Relaxed surfaces of K2O6Sc3N6Zr6 (Cm)

Miller indices refer to the conventional cell with roughly a = 5.6 Å, b = 9.7 Å, c = 11.5 Å, beta = 99.3°. A slab's termination, or an adsorbate's site, needn't be the most stable one. Unless it was free, the lattice is the bulk crystal's, which may come from another functional.

A (001) slab with OH added as an adsorbate (1 H, 2 K, 6 N, 7 O, 3 Sc and 6 Zr atoms), relaxed in r2SCAN with the first 16 atoms held:
25
Lattice="2.7867 4.8272 0 -5.5744 0 0 0 0 27.101" pbc="T T F"
K -0.935 1.627 6.695
O -1.842 0.035 8.619
O 0.896 1.611 8.62
O -1.837 3.193 8.621
Sc 2.781 4.817 9.537
Sc -2.793 1.625 9.561
Sc 0.016 3.222 9.561
N -3.715 0.003 10.925
N -0.927 1.612 10.925
N 1.861 3.223 10.912
Zr -1.834 0.005 12.247
Zr 0.919 1.592 12.248
Zr -1.867 3.242 12.247
N 0.001 0.002 13.583
N -2.786 1.614 13.594
N 0.003 3.222 13.594
Zr -0.913 1.613 14.736
Zr -3.721 0.003 14.78
Zr -3.698 3.219 15.615
O -1.914 0.106 15.958
O 0.855 1.529 15.997
O -1.722 3.196 15.977
O -3.589 3.228 17.787
K -1.587 1.405 18.128
H 1.131 2.914 18.098

A (001) slab with OH added as an adsorbate (1 H, 2 K, 6 N, 7 O, 3 Sc and 6 Zr atoms), relaxed in r2SCAN with the first 16 atoms held:
25
Lattice="2.7867 4.8272 0 -5.5744 0 0 0 0 27.101" pbc="T T F"
K -0.935 1.627 6.695
O -1.842 0.035 8.619
O 0.896 1.611 8.62
O -1.837 3.193 8.621
Sc 2.781 4.817 9.537
Sc -2.793 1.625 9.561
Sc 0.016 3.222 9.561
N -3.715 0.003 10.925
N -0.927 1.612 10.925
N 1.861 3.223 10.912
Zr -1.834 0.005 12.247
Zr 0.919 1.592 12.248
Zr -1.867 3.242 12.247
N 0.001 0.002 13.583
N -2.786 1.614 13.594
N 0.003 3.222 13.594
Zr -0.933 4.819 14.736
Zr 1.863 3.228 14.779
Zr -0.939 1.602 15.623
O -4.528 1.612 15.957
O -1.892 3.331 15.997
O 0.842 4.729 15.978
O -0.985 1.501 17.789
K -3.574 0.683 18.132
H -0.842 2.395 18.114

A (001) slab (2 K, 6 N, 6 O, 3 Sc and 6 Zr atoms), relaxed in r2SCAN with the first 16 atoms held:
23
Lattice="2.7867 4.8272 0 -5.5744 0 0 0 0 27.101" pbc="T T F"
K -0.935 1.627 6.695
O -1.842 0.035 8.619
O 0.896 1.611 8.62
O -1.837 3.193 8.621
Sc 2.781 4.817 9.537
Sc -2.793 1.625 9.561
Sc 0.016 3.222 9.561
N -3.715 0.003 10.925
N -0.927 1.612 10.925
N 1.861 3.223 10.912
Zr -1.834 0.005 12.247
Zr 0.919 1.592 12.248
Zr -1.867 3.242 12.247
N 0.001 0.002 13.583
N -2.786 1.614 13.594
N 0.003 3.222 13.594
Zr -0.888 1.597 14.878
Zr 1.854 3.264 14.886
Zr -0.96 4.806 14.883
O -1.881 0.033 15.989
O -4.603 1.622 15.99
O -1.869 3.186 15.989
K -2.769 1.614 17.952

A (001) slab with H2O added as an adsorbate (2 H, 2 K, 6 N, 7 O, 3 Sc and 6 Zr atoms), relaxed in r2SCAN with the first 16 atoms held:
26
Lattice="2.7867 4.8272 0 -5.5744 0 0 0 0 27.101" pbc="T T F"
K -2.783 1.61 6.668
O -1.878 0.026 8.627
O -4.611 1.622 8.626
O -1.866 3.191 8.626
Zr -3.743 0.004 9.742
Zr -0.912 1.588 9.742
Zr 1.875 3.247 9.738
N 0.001 0.002 11.018
N -2.786 1.614 11.007
N 0.003 3.222 11.007
Zr -1.834 0.005 12.354
Zr 0.919 1.592 12.353
Zr -1.867 3.242 12.354
N -3.715 0.003 13.676
N -0.927 1.612 13.676
N 1.861 3.223 13.689
Sc -2.791 1.608 15.019
Sc -0.004 3.24 15.039
Sc -2.786 4.818 15.111
O 0.918 1.615 16.018
O -1.852 3.2 15.973
O -1.844 0.021 16.05
H 1.223 2.258 17.452
H 1.277 3.714 17.717
K -1.414 1.91 18.105
O 1.303 2.888 18.24

A (001) slab (2 K, 6 N, 6 O, 3 Sc and 6 Zr atoms), relaxed in r2SCAN with the first 16 atoms held:
23
Lattice="2.7867 4.8272 0 -5.5744 0 0 0 0 27.101" pbc="T T F"
K -2.783 1.61 6.668
O -1.878 0.026 8.627
O -4.611 1.622 8.626
O -1.866 3.191 8.626
Zr -3.743 0.004 9.742
Zr -0.912 1.588 9.742
Zr 1.875 3.247 9.738
N 0.001 0.002 11.018
N -2.786 1.614 11.007
N 0.003 3.222 11.007
Zr -1.834 0.005 12.354
Zr 0.919 1.592 12.353
Zr -1.867 3.242 12.354
N -3.715 0.003 13.676
N -0.927 1.612 13.676
N 1.861 3.223 13.689
Sc -2.806 1.614 15.074
Sc 0.014 3.239 15.075
Sc -2.776 4.811 15.099
O -1.839 0.036 16.007
O 0.895 1.612 16.007
O -1.837 3.191 16.006
K -0.935 1.631 17.951
